Relaxed crystal structures

LaOF (P4/nmm), relaxed in r2SCAN:
{"group": "P4/nmm", "origin": 2, "cell": {"a": 4.058, "c": 17.636}, "sites": [["La", "2c", 0.25, 0.25, 0.0716], ["La", "2c", 0.25, 0.25, 0.74], ["La", "2c", 0.25, 0.25, 0.4007], ["O", "2a", 0.75, 0.25, 0], ["O", "4f", 0.75, 0.25, 0.331], ["F", "4f", 0.75, 0.25, 0.1657], ["F", "2c", 0.25, 0.25, 0.5377]]}

EuOF (P4/nmm), relaxed in r2SCAN:
{"group": "P4/nmm", "origin": 2, "cell": {"a": 3.903, "c": 5.598}, "sites": [["Eu", "2c", 0.25, 0.25, 0.2171], ["O", "2a", 0.75, 0.25, 0], ["F", "2b", 0.75, 0.25, 0.5]]}
